Relaxed crystal structures

Mg2Ga2O3 (P63/mmc), relaxed in r2SCAN:
{"group": "P6_3/mmc", "cell": {"a": 2.986, "c": 22.305}, "sites": [["Mg", "4f", "1/3", "2/3", 0.6927], ["Ga", "4e", 0, 0, 0.0636], ["O", "2c", "1/3", "2/3", 0.25], ["O", "4e", 0, 0, 0.1438]]}

Mg2Ga2O3 (P-3m1), relaxed in r2SCAN:
{"group": "P-3m1", "cell": {"a": 3.018, "c": 10.635}, "sites": [["O", "1a", 0, 0, 0], ["Mg", "2d", "1/3", "2/3", 0.1141], ["O", "2d", "2/3", "1/3", 0.2164], ["Ga", "2d", "2/3", "1/3", 0.385]]}

Mg2Ga2O3 (P-3m1), relaxed in r2SCAN:
{"group": "P-3m1", "cell": {"a": 3.019, "c": 94.585}, "sites": [["O", "1a", 0, 0, 0], ["Mg", "2d", "1/3", "2/3", 0.0128], ["O", "2d", "2/3", "1/3", 0.0255], ["Mg", "2c", 0, 0, 0.0383], ["O", "2d", "1/3", "2/3", 0.0511], ["Mg", "2d", "2/3", "1/3", 0.0639], ["O", "2c", 0, 0, 0.0755], ["Ga", "2c", 0, 0, 0.0942], ["O", "2d", "2/3", "1/3", 0.1014], ["O", "2c", 0, 0, 0.1285], ["Ga", "2d", "2/3", "1/3", 0.1357], ["O", "2d", "2/3", "1/3", 0.1544], ["Mg", "2c", 0, 0, 0.166], ["O", "2d", "1/3", "2/3", 0.1789], ["Mg", "2d", "2/3", "1/3", 0.1916], ["O", "2c", 0, 0, 0.2044], ["Mg", "2d", "1/3", "2/3", 0.2172], ["O", "2d", "2/3", "1/3", 0.2299], ["Mg", "2c", 0, 0, 0.2427], ["O", "2d", "1/3", "2/3", 0.2555], ["Mg", "2d", "2/3", "1/3", 0.2682], ["O", "2c", 0, 0, 0.281], ["Mg", "2d", "1/3", "2/3", 0.2938], ["O", "2d", "2/3", "1/3", 0.3054], ["Ga", "2d", "2/3", "1/3", 0.3242], ["O", "2d", "1/3", "2/3", 0.3314], ["Ga", "2d", "1/3", "2/3", 0.3676], ["Ga", "2c", 0, 0, 0.3921], ["Ga", "2d", "2/3", "1/3", 0.4155], ["Ga", "2d", "1/3", "2/3", 0.4394], ["Ga", "2c", 0, 0, 0.4634], ["Ga", "2d", "2/3", "1/3", 0.4879]]}

Mg6Ga2O9 (R-3m), relaxed in r2SCAN:
{"group": "R-3m", "cell": {"a": 3.024, "c": 65.151}, "sites": [["O", "3a", 0, 0, 0], ["Mg", "6c", 0, 0, 0.3519], ["O", "6c", 0, 0, 0.7037], ["Mg", "6c", 0, 0, 0.0556], ["O", "6c", 0, 0, 0.4074], ["Mg", "6c", 0, 0, 0.7594], ["O", "6c", 0, 0, 0.1095], ["Ga", "6c", 0, 0, 0.1367], ["O", "6c", 0, 0, 0.8138]]}

Mg2Ga2O3 (P-3m1), relaxed in r2SCAN:
{"group": "P-3m1", "cell": {"a": 3.023, "c": 112.931}, "sites": [["O", "1a", 0, 0, 0], ["Mg", "2d", "1/3", "2/3", 0.0107], ["O", "2d", "2/3", "1/3", 0.0214], ["Mg", "2c", 0, 0, 0.0321], ["O", "2d", "1/3", "2/3", 0.0428], ["Mg", "2d", "2/3", "1/3", 0.0535], ["O", "2c", 0, 0, 0.0632], ["Ga", "2c", 0, 0, 0.0789], ["O", "2d", "2/3", "1/3", 0.0849], ["O", "2c", 0, 0, 0.1075], ["Ga", "2d", "2/3", "1/3", 0.1135], ["O", "2d", "2/3", "1/3", 0.1292], ["Mg", "2c", 0, 0, 0.1389], ["O", "2d", "1/3", "2/3", 0.1496], ["Mg", "2d", "2/3", "1/3", 0.1603], ["O", "2c", 0, 0, 0.171], ["Mg", "2d", "1/3", "2/3", 0.1817], ["O", "2d", "2/3", "1/3", 0.1923], ["Mg", "2c", 0, 0, 0.203], ["O", "2d", "1/3", "2/3", 0.2137], ["Mg", "2d", "2/3", "1/3", 0.2244], ["O", "2c", 0, 0, 0.2351], ["Mg", "2d", "1/3", "2/3", 0.2458], ["O", "2d", "2/3", "1/3", 0.2565], ["Mg", "2c", 0, 0, 0.2671], ["O", "2d", "1/3", "2/3", 0.2778], ["Mg", "2d", "2/3", "1/3", 0.2886], ["O", "2c", 0, 0, 0.2983], ["Ga", "2c", 0, 0, 0.314], ["O", "2d", "2/3", "1/3", 0.32], ["O", "2c", 0, 0, 0.3427], ["Ga", "2d", "2/3", "1/3", 0.3491], ["Ga", "2d", "2/3", "1/3", 0.3712], ["Ga", "2d", "1/3", "2/3", 0.3899], ["Ga", "2c", 0, 0, 0.4098], ["Ga", "2d", "2/3", "1/3", 0.4299], ["Ga", "2d", "1/3", "2/3", 0.4503], ["Ga", "2c", 0, 0, 0.4702], ["Ga", "2d", "2/3", "1/3", 0.4901]]}

Mg2Ga2O3 (P-3m1), relaxed in r2SCAN:
{"group": "P-3m1", "cell": {"a": 3.017, "c": 114.448}, "sites": [["O", "1a", 0, 0, 0], ["Mg", "2d", "1/3", "2/3", 0.0106], ["O", "2d", "2/3", "1/3", 0.0211], ["Mg", "2c", 0, 0, 0.0317], ["O", "2d", "1/3", "2/3", 0.0422], ["Mg", "2d", "2/3", "1/3", 0.0528], ["O", "2c", 0, 0, 0.0624], ["Ga", "2c", 0, 0, 0.0779], ["O", "2d", "2/3", "1/3", 0.0838], ["O", "2c", 0, 0, 0.1062], ["Ga", "2d", "2/3", "1/3", 0.1122], ["O", "2d", "2/3", "1/3", 0.1277], ["Mg", "2c", 0, 0, 0.1372], ["O", "2d", "1/3", "2/3", 0.1479], ["Mg", "2d", "2/3", "1/3", 0.1584], ["O", "2c", 0, 0, 0.169], ["Mg", "2d", "1/3", "2/3", 0.1795], ["O", "2d", "2/3", "1/3", 0.1901], ["Mg", "2c", 0, 0, 0.2006], ["O", "2d", "1/3", "2/3", 0.2112], ["Mg", "2d", "2/3", "1/3", 0.2217], ["O", "2c", 0, 0, 0.2323], ["Mg", "2d", "1/3", "2/3", 0.2428], ["O", "2d", "2/3", "1/3", 0.2534], ["Mg", "2c", 0, 0, 0.2639], ["O", "2d", "1/3", "2/3", 0.2745], ["Mg", "2d", "2/3", "1/3", 0.2851], ["O", "2c", 0, 0, 0.2947], ["Ga", "2c", 0, 0, 0.3102], ["O", "2d", "2/3", "1/3", 0.3161], ["O", "2c", 0, 0, 0.3387], ["Ga", "2d", "2/3", "1/3", 0.345], ["Ga", "2d", "2/3", "1/3", 0.3668], ["Ga", "2d", "1/3", "2/3", 0.3848], ["Ga", "2d", "1/3", "2/3", 0.4073], ["Ga", "2c", 0, 0, 0.4263], ["Ga", "2c", 0, 0, 0.4491], ["Ga", "2d", "2/3", "1/3", 0.468], ["Ga", "2d", "2/3", "1/3", 0.4906]]}

Mg3Ga2O6 (Pmma), relaxed in r2SCAN:
{"group": "Pmma", "cell": {"a": 5.864, "b": 2.995, "c": 12.39}, "sites": [["O", "2e", 0.25, 0, 1.0012], ["Ga", "2f", 0.25, 0.5, 0.0857], ["O", "4j", 0.5234, 0.5, 0.1624], ["Ga", "2e", 0.75, 0, 0.1564], ["O", "2e", 0.75, 0, 0.321], ["O", "2e", 0.25, 0, 0.3361], ["Mg", "4j", 0.4875, 0.5, 0.3292], ["O", "2d", 0, 0.5, 0.5], ["Mg", "2e", 0.25, 0, 0.5007]]}

Mg2Ga2O3 (P2/m), relaxed in r2SCAN:
{"group": "P2/m", "cell": {"a": 5.905, "b": 2.991, "c": 45.155, "beta": 91.97}, "sites": [["O", "2m", 0.2501, 0, 0.0004], ["Ga", "2n", 0.256, 0.5, 0.0237], ["O", "2n", 0.535, 0.5, 0.0444], ["O", "2n", 0.988, 0.5, 0.0444], ["Ga", "2m", 0.761, 0, 0.0428], ["O", "2m", 0.7728, 0, 0.0878], ["O", "2m", 0.2739, 0, 0.0921], ["Mg", "2n", 0.5115, 0.5, 0.0901], ["Mg", "2n", 0.0353, 0.5, 0.0902], ["O", "2n", 0.0317, 0.5, 0.137], ["O", "2n", 0.5397, 0.5, 0.137], ["Mg", "2m", 0.2857, 0, 0.1371], ["Mg", "2m", 0.7857, 0, 0.137], ["O", "2m", 0.2978, 0, 0.1834], ["O", "2m", 0.7979, 0, 0.1838], ["Mg", "2n", 0.048, 0.5, 0.1836], ["Mg", "2n", 0.5477, 0.5, 0.1836], ["O", "2n", 0.0646, 0.5, 0.2303], ["O", "2n", 0.5556, 0.5, 0.2303], ["Mg", "2m", 0.31, 0, 0.2303], ["Mg", "2m", 0.8101, 0, 0.23], ["O", "2m", 0.3228, 0, 0.2798], ["O", "2m", 0.8218, 0, 0.2748], ["Mg", "2n", 0.5862, 0.5, 0.2772], ["Mg", "2n", 0.0587, 0.5, 0.2773], ["O", "2n", 0.5648, 0.5, 0.323], ["O", "2n", 0.1046, 0.5, 0.3232], ["Ga", "2m", 0.3353, 0, 0.3243], ["Ga", "2n", 0.8403, 0.5, 0.3459], ["Ga", "2m", -0.1627, 0, 0.3907], ["Ga", "2m", 0.3587, 0, 0.3832], ["Ga", "2m", 0.1355, 0, 0.4307], ["Ga", "2m", 0.5781, 0, 0.4341], ["Ga", "2n", 0.0967, 0.5, 0.4755], ["Ga", "2n", 0.6349, 0.5, 0.4793]]}

Mg2Ga2O3 (Pm), relaxed in r2SCAN:
{"group": "Pm", "cell": {"a": 5.921, "b": 2.972, "c": 51.84, "beta": 92.12}, "sites": [["O", "1b", 0, 0.5, 0], ["O", "1b", 0.5, 0.5, 0], ["Mg", "1a", 0.25, 0, 0.0001], ["Mg", "1a", 0.75, 0, 0.0001], ["O", "1a", 0.2632, 0, 0.0406], ["O", "1a", 0.7632, 0, 0.0406], ["Mg", "1b", 0.0131, 0.5, 0.0407], ["Mg", "1b", 0.5133, 0.5, 0.0407], ["O", "1b", 0.0262, 0.5, 0.0813], ["O", "1b", 0.5265, 0.5, 0.0813], ["Mg", "1a", 0.2764, 0, 0.0813], ["Mg", "1a", 0.7764, 0, 0.0814], ["O", "1a", 0.2895, 0, 0.1218], ["O", "1a", 0.7896, 0, 0.122], ["Mg", "1b", 0.0404, 0.5, 0.122], ["Mg", "1b", 0.5387, 0.5, 0.122], ["O", "1b", 0.0566, 0.5, 0.1626], ["O", "1b", 0.5488, 0.5, 0.1626], ["Mg", "1a", 0.3027, 0, 0.1627], ["Mg", "1a", 0.8028, 0, 0.1625], ["O", "1a", 0.3163, 0, 0.2055], ["O", "1a", 0.8155, 0, 0.2016], ["Mg", "1b", 1.054, 0.5, 0.2035], ["Mg", "1b", 0.578, 0.5, 0.2035], ["O", "1b", 0.1011, 0.5, 0.2434], ["O", "1b", 0.5572, 0.5, 0.2431], ["Ga", "1a", 0.3303, 0, 0.2449], ["Ga", "1b", 0.8347, 0.5, 0.2614], ["O", "1a", 0.3438, 0, 0.2822], ["O", "1a", 0.8336, 0, 0.2822], ["Ga", "1b", 0.367, 0.5, 0.3035], ["Ga", "1a", 0.9004, 0, 0.3194], ["O", "1b", 1.0897, 0.5, 0.3199], ["Ga", "1b", 0.6044, 0.5, 0.3429], ["Ga", "1a", -0.4549, 0, 0.3842], ["Ga", "1b", 0.2696, 0.5, 0.4122], ["Ga", "1b", 0.8516, 0.5, 0.41], ["Ga", "1a", 0.34, 0, 0.4541], ["Ga", "1a", 0.8027, 0, 0.4521], ["Ga", "1a", 0.0781, 0, 0.492], ["Ga", "1a", 0.5997, 0, 0.4953], ["Ga", "1b", 1.1067, 0.5, 0.5325], ["Ga", "1b", 0.5887, 0.5, 0.5355], ["Ga", "1b", 0.3453, 0.5, 0.5761], ["Ga", "1b", 0.8696, 0.5, 0.5744], ["Ga", "1a", 0.3835, 0, 0.6197], ["Ga", "1a", 0.887, 0, 0.6185], ["O", "1b", 0.429, 0.5, 0.6789], ["O", "1b", 0.8632, 0.5, 0.6789], ["Ga", "1a", 0.6479, 0, 0.6834], ["Ga", "1b", 0.1515, 0.5, 0.6956], ["O", "1a", 0.1583, 0, 0.7166], ["O", "1a", 0.6593, 0, 0.72], ["Ga", "1b", 0.6658, 0.5, 0.7401], ["Ga", "1a", 0.1706, 0, 0.7548], ["O", "1b", -0.0522, 0.5, 0.757], ["O", "1b", 0.3947, 0.5, 0.757], ["O", "1a", 0.1835, 0, 0.7948], ["O", "1a", 0.6845, 0, 0.7981], ["Mg", "1b", 0.9242, 0.5, 0.7968], ["Mg", "1b", 0.444, 0.5, 0.7968], ["O", "1b", -0.0493, 0.5, 0.8374], ["O", "1b", 0.4439, 0.5, 0.8374], ["Mg", "1a", 0.1973, 0, 0.8375], ["Mg", "1a", 0.6973, 0, 0.8376], ["O", "1a", 0.2105, 0, 0.8782], ["O", "1a", 0.7104, 0, 0.878], ["Mg", "1b", -0.0389, 0.5, 0.8782], ["Mg", "1b", 0.4598, 0.5, 0.8782], ["O", "1b", -0.0265, 0.5, 0.9187], ["O", "1b", 0.4738, 0.5, 0.9187], ["Mg", "1a", 0.2236, 0, 0.9188], ["Mg", "1a", 0.7236, 0, 0.9188], ["O", "1a", 0.2368, 0, 0.9594], ["O", "1a", 0.7368, 0, 0.9594], ["Mg", "1b", -0.0132, 0.5, 0.9594], ["Mg", "1b", 0.4869, 0.5, 0.9594]]}

Mg2Ga2O3 (Cm), relaxed in r2SCAN:
{"group": "Cm", "cell": {"a": 14.664, "b": 3.199, "c": 8.453, "beta": 110.71}, "sites": [["Ga", "2a", 0.974, 0, 0.013], ["Mg", "2a", 0.1632, 0, 0.4105], ["Mg", "2a", 0.2825, 0, 0.8527], ["Mg", "2a", 0.4521, 0, 0.3008], ["Ga", "2a", 0.5833, 0, 0.6849], ["Ga", "2a", 0.743, 0, 0.1698], ["Mg", "2a", 0.8777, 0, 0.5877], ["Ga", "2a", 0.586, 0, 0.9635], ["O", "2a", 0.745, 0, 0.4005], ["O", "2a", 0.8442, 0, 0.7985], ["O", "2a", 0.0218, 0, 0.2794], ["O", "2a", 0.1489, 0, 0.6367], ["O", "2a", 0.314, 0, 0.1462], ["O", "2a", 0.4477, 0, 0.5362]]}

Mg2Ga2O3 (C2/m), relaxed in r2SCAN:
{"group": "C2/m", "cell": {"a": 73.992, "b": 2.973, "c": 5.927, "beta": 91.94}, "sites": [["Ga", "4i", 0.0264, 0, 0.0621], ["Ga", "4i", 0.0034, 0, 0.724], ["Ga", "4i", 0.5547, 0, 0.0236], ["Ga", "4i", 0.5304, 0, 0.4922], ["Ga", "4i", 0.0696, 0, 0.6976], ["Ga", "4i", 0.5795, 0, 0.3136], ["O", "4i", 0.0951, 0, 0.3051], ["O", "4i", 0.0952, 0, 0.8087], ["Ga", "4i", 0.6099, 0, 0.8169], ["Ga", "4i", 0.1212, 0, 0.3205], ["O", "4i", 0.6224, 0, 0.0932], ["O", "4i", 0.6223, 0, 0.5485], ["O", "4i", 0.1488, 0, 0.3322], ["O", "4i", 0.1515, 0, 0.8332], ["Mg", "4i", 0.6503, 0, 0.0709], ["Mg", "4i", 0.6502, 0, 0.5946], ["O", "4i", 0.6788, 0, 0.0988], ["O", "4i", 0.6788, 0, 0.591], ["Mg", "4i", 0.1788, 0, 0.3449], ["Mg", "4i", 0.1789, 0, 0.8448], ["O", "4i", 0.2074, 0, 0.357], ["O", "4i", 0.2073, 0, 0.8569], ["Mg", "4i", 0.7073, 0, 0.1077], ["Mg", "4i", 0.7073, 0, 0.6061], ["O", "4i", 0.7358, 0, 0.1188], ["O", "4i", 0.7358, 0, 0.6192], ["Mg", "4i", 0.2358, 0, 0.3689], ["Mg", "4i", 0.2358, 0, 0.869]]}

Mg2Ga2O3 (Pm), relaxed in r2SCAN:
{"group": "Pm", "cell": {"a": 5.893, "b": 2.976, "c": 50.317, "beta": 91.68}, "sites": [["O", "1a", 0.25, 0, 0.0004], ["Ga", "1b", 0.2553, 0.5, 0.0214], ["O", "1b", 0.5331, 0.5, 0.0402], ["O", "1b", 0.987, 0.5, 0.0402], ["Ga", "1a", 0.7597, 0, 0.0387], ["O", "1a", 0.7698, 0, 0.0792], ["O", "1a", 0.2708, 0, 0.0831], ["Mg", "1b", 0.5086, 0.5, 0.0813], ["Mg", "1b", 0.0322, 0.5, 0.0813], ["O", "1b", 0.0271, 0.5, 0.1234], ["O", "1b", 0.5348, 0.5, 0.1234], ["Mg", "1a", 0.2811, 0, 0.1236], ["Mg", "1a", 0.7809, 0, 0.1235], ["O", "1a", 0.2917, 0, 0.1652], ["O", "1a", 0.7913, 0, 0.1654], ["Mg", "1b", 0.0408, 0.5, 0.1654], ["Mg", "1b", 0.5422, 0.5, 0.1654], ["O", "1b", 0.0522, 0.5, 0.2071], ["O", "1b", 0.5519, 0.5, 0.2073], ["Mg", "1a", 0.3012, 0, 0.2073], ["Mg", "1a", 0.8029, 0, 0.2073], ["O", "1a", 0.3085, 0, 0.2492], ["O", "1a", 0.8167, 0, 0.2492], ["Mg", "1b", 0.0626, 0.5, 0.2492], ["Mg", "1b", 0.5625, 0.5, 0.249], ["O", "1b", 0.0737, 0.5, 0.2936], ["O", "1b", 0.5726, 0.5, 0.2893], ["Mg", "1a", 0.3363, 0, 0.2915], ["Mg", "1a", 0.81, 0, 0.2915], ["O", "1a", 0.3118, 0, 0.3326], ["O", "1a", 0.8551, 0, 0.3326], ["Ga", "1b", 0.0838, 0.5, 0.3338], ["Ga", "1a", 0.5885, 0, 0.3528], ["O", "1b", 0.0936, 0.5, 0.3728], ["Ga", "1a", 0.0991, 0, 0.3952], ["Ga", "1b", 0.5991, 0.5, 0.3954], ["Ga", "1a", 0.3823, 0, 0.434], ["Ga", "1a", 0.835, 0, 0.434], ["Ga", "1b", 0.3533, 0.5, 0.4772], ["Ga", "1b", 0.8839, 0.5, 0.4772], ["Ga", "1b", 0.1303, 0.5, 0.5234], ["Ga", "1b", 0.6292, 0.5, 0.52], ["Ga", "1b", 0.4001, 0.5, 0.5664], ["Ga", "1b", 0.8814, 0.5, 0.5663], ["Ga", "1a", 0.4237, 0, 0.6091], ["Ga", "1a", 0.8787, 0, 0.609], ["Ga", "1a", 0.161, 0, 0.6483], ["Ga", "1a", 0.6627, 0, 0.654], ["Ga", "1b", 0.1718, 0.5, 0.689], ["Ga", "1a", 0.6767, 0, 0.7083], ["O", "1b", 0.4481, 0.5, 0.7095], ["O", "1b", 0.9057, 0.5, 0.7095], ["O", "1a", 0.6867, 0, 0.7484], ["O", "1a", 0.1878, 0, 0.7528], ["Mg", "1b", 0.4241, 0.5, 0.7507], ["Mg", "1b", 0.9505, 0.5, 0.7507], ["O", "1b", 0.9435, 0.5, 0.7929], ["O", "1b", 0.4522, 0.5, 0.7929], ["Mg", "1a", 0.1979, 0, 0.7931], ["Mg", "1a", 0.6979, 0, 0.793], ["O", "1a", 0.2083, 0, 0.8346], ["O", "1a", 0.7084, 0, 0.8351], ["Mg", "1b", 0.9583, 0.5, 0.8349], ["Mg", "1b", 0.4584, 0.5, 0.8349], ["O", "1b", 0.9729, 0.5, 0.8768], ["O", "1b", 0.4649, 0.5, 0.8768], ["Mg", "1a", 0.2189, 0, 0.8768], ["Mg", "1a", 0.7189, 0, 0.8767], ["O", "1a", 0.23, 0, 0.921], ["O", "1a", 0.729, 0, 0.9171], ["Mg", "1b", 0.4912, 0.5, 0.919], ["Mg", "1b", 0.9678, 0.5, 0.919], ["O", "1b", 0.4668, 0.5, 0.96], ["O", "1b", 0.0128, 0.5, 0.96], ["Ga", "1a", 0.2402, 0, 0.9616], ["Ga", "1b", 0.7446, 0.5, 0.9789], ["O", "1a", 0.7499, 0, 0.9999]]}

Mg2Ga2O3 (Pm), relaxed in r2SCAN:
{"group": "Pm", "cell": {"a": 5.914, "b": 2.995, "c": 44.964, "beta": 91.98}, "sites": [["O", "1a", 0.251, 0, 0.0027], ["O", "1a", 0.7507, 0, 0.0027], ["Mg", "1b", 0.0008, 0.5, 0.0027], ["Mg", "1b", 0.5009, 0.5, 0.0028], ["O", "1b", 0.013, 0.5, 0.0493], ["O", "1b", 0.5131, 0.5, 0.0496], ["Mg", "1a", 0.2623, 0, 0.0495], ["Mg", "1a", 0.7639, 0, 0.0495], ["O", "1a", 0.2716, 0, 0.0962], ["O", "1a", 0.779, 0, 0.0962], ["Mg", "1b", 0.0252, 0.5, 0.0963], ["Mg", "1b", 0.5254, 0.5, 0.0961], ["O", "1b", 0.0379, 0.5, 0.1455], ["O", "1b", 0.5372, 0.5, 0.1413], ["Mg", "1a", 0.2992, 0, 0.1432], ["Mg", "1a", 0.7761, 0, 0.1433], ["O", "1a", 0.2756, 0, 0.1888], ["O", "1a", 0.8242, 0, 0.1892], ["Ga", "1b", 0.051, 0.5, 0.1909], ["Ga", "1a", 0.5545, 0, 0.2095], ["O", "1b", 0.0671, 0.5, 0.2343], ["O", "1b", 0.5559, 0.5, 0.2328], ["Ga", "1a", 0.0691, 0, 0.2579], ["Ga", "1b", 0.5916, 0.5, 0.2757], ["O", "1a", 0.3472, 0, 0.2796], ["O", "1a", 0.7977, 0, 0.2769], ["O", "1b", 0.5653, 0.5, 0.3201], ["O", "1b", 0.1073, 0.5, 0.3221], ["Ga", "1a", 0.3207, 0, 0.3236], ["Ga", "1b", 0.8409, 0.5, 0.3433], ["Ga", "1a", 0.8345, 0, 0.3885], ["Ga", "1a", 0.3643, 0, 0.3817], ["Ga", "1a", 0.1339, 0, 0.4285], ["Ga", "1a", 0.5792, 0, 0.4326], ["Ga", "1b", 0.0959, 0.5, 0.4735], ["Ga", "1b", 0.6353, 0.5, 0.4779], ["Ga", "1b", 0.3635, 0.5, 0.5191], ["Ga", "1b", 0.9063, 0.5, 0.523], ["Ga", "1a", 0.4224, 0, 0.5645], ["Ga", "1a", 0.864, 0, 0.5679], ["Ga", "1a", 0.6407, 0, 0.6156], ["Ga", "1a", 0.1628, 0, 0.6079], ["Ga", "1b", 0.1594, 0.5, 0.6529], ["Ga", "1a", 0.6644, 0, 0.6746], ["O", "1b", 0.895, 0.5, 0.6756], ["O", "1b", 0.4349, 0.5, 0.6759], ["Mg", "1b", 0.9412, 0.5, 0.7218], ["Mg", "1b", 0.4134, 0.5, 0.7218], ["O", "1a", 0.1779, 0, 0.7242], ["O", "1a", 0.6769, 0, 0.7192], ["Mg", "1a", 0.1897, 0, 0.7692], ["Mg", "1a", 0.6897, 0, 0.7689], ["O", "1b", 0.444, 0.5, 0.7689], ["O", "1b", 0.9353, 0.5, 0.7689], ["O", "1a", 0.2019, 0, 0.8156], ["O", "1a", 0.7019, 0, 0.8158], ["Mg", "1b", 0.4529, 0.5, 0.8157], ["Mg", "1b", 0.951, 0.5, 0.8157], ["O", "1b", 0.464, 0.5, 0.8624], ["O", "1b", 0.9643, 0.5, 0.8624], ["Mg", "1a", 0.2142, 0, 0.8625], ["Mg", "1a", 0.7142, 0, 0.8625], ["O", "1a", 0.2264, 0, 0.9092], ["O", "1a", 0.7264, 0, 0.9092], ["Mg", "1b", 0.4763, 0.5, 0.9092], ["Mg", "1b", 0.9765, 0.5, 0.9092], ["O", "1b", 0.4886, 0.5, 0.9559], ["O", "1b", 0.9886, 0.5, 0.9559], ["Mg", "1a", 0.2387, 0, 0.956], ["Mg", "1a", 0.7386, 0, 0.956]]}

Mg2Ga2O3 (C2/m), relaxed in r2SCAN:
{"group": "C2/m", "cell": {"a": 93.439, "b": 2.976, "c": 5.991, "beta": 91.32}, "sites": [["Ga", "4i", 0.0123, 0, 0.1069], ["Ga", "4i", 0.0103, 0, 0.6447], ["Ga", "4i", 0.5357, 0, 0.1926], ["Ga", "4i", 0.5337, 0, 0.6052], ["Ga", "4i", 0.0494, 0, 0.8932], ["Ga", "4i", 0.5721, 0, 0.8148], ["O", "4i", 0.5847, 0, 0.3291], ["Ga", "4i", 0.0851, 0, 0.5165], ["Ga", "4i", 0.5937, 0, 0.052], ["O", "4i", 0.1054, 0, 0.0702], ["O", "4i", 0.1056, 0, 0.5803], ["Ga", "4i", 0.6172, 0, 0.5775], ["Ga", "4i", 0.1261, 0, 0.0797], ["O", "4i", 0.6268, 0, 0.3079], ["O", "4i", 0.627, 0, 0.8533], ["O", "4i", 0.1478, 0, 0.0886], ["O", "4i", 0.1498, 0, 0.5889], ["Mg", "4i", 0.6489, 0, 0.3511], ["Mg", "4i", 0.6489, 0, 0.8262], ["O", "4i", 0.6714, 0, 0.3429], ["O", "4i", 0.6714, 0, 0.8507], ["Mg", "4i", 0.1714, 0, 0.0969], ["Mg", "4i", 0.1715, 0, 0.5967], ["O", "4i", 0.1939, 0, 0.1049], ["O", "4i", 0.1938, 0, 0.6048], ["Mg", "4i", 0.6939, 0, 0.3539], ["Mg", "4i", 0.6939, 0, 0.8558], ["O", "4i", 0.7163, 0, 0.3631], ["O", "4i", 0.7163, 0, 0.8627], ["Mg", "4i", 0.2163, 0, 0.1129], ["Mg", "4i", 0.2163, 0, 0.6129], ["O", "4i", 0.2388, 0, 0.121], ["O", "4i", 0.2388, 0, 0.621], ["Mg", "4i", 0.7388, 0, 0.371], ["Mg", "4i", 0.7388, 0, 0.8709]]}

Mg2Ga2O3 (P21/m), relaxed in r2SCAN:
{"group": "P2_1/m", "cell": {"a": 7.303, "b": 2.972, "c": 23.299, "beta": 96.86}, "sites": [["Mg", "2e", 0.022, 0.25, 0.0561], ["Mg", "2e", 0.3257, 0.25, 0.9827], ["Mg", "2e", 0.4126, 0.25, 0.2117], ["Mg", "2e", 0.6323, 0.25, 0.9056], ["Mg", "2e", 0.7147, 0.25, 0.1263], ["Mg", "2e", 0.9284, 0.25, 0.8306], ["Ga", "2e", 0.1479, 0.25, 0.4887], ["Ga", "2e", 0.2319, 0.25, 0.7648], ["Ga", "2e", 0.3209, 0.25, 0.4036], ["Ga", "2e", 0.6599, 0.25, 0.4327], ["Ga", "2e", 0.7895, 0.25, 0.6844], ["Ga", "2e", 0.8057, 0.25, 0.3442], ["O", "2e", 0.062, 0.25, 0.6895], ["O", "2e", 0.1314, 0.25, 0.9085], ["O", "2e", 0.2192, 0.25, 0.1313], ["O", "2e", 0.4313, 0.25, 0.832], ["O", "2e", 0.5205, 0.25, 0.0557], ["O", "2e", 0.6456, 0.25, 0.2707], ["O", "2e", 0.7369, 0.25, 0.7597], ["O", "2e", 0.8255, 0.25, 0.9806], ["O", "2e", 0.8998, 0.25, 0.1986]]}
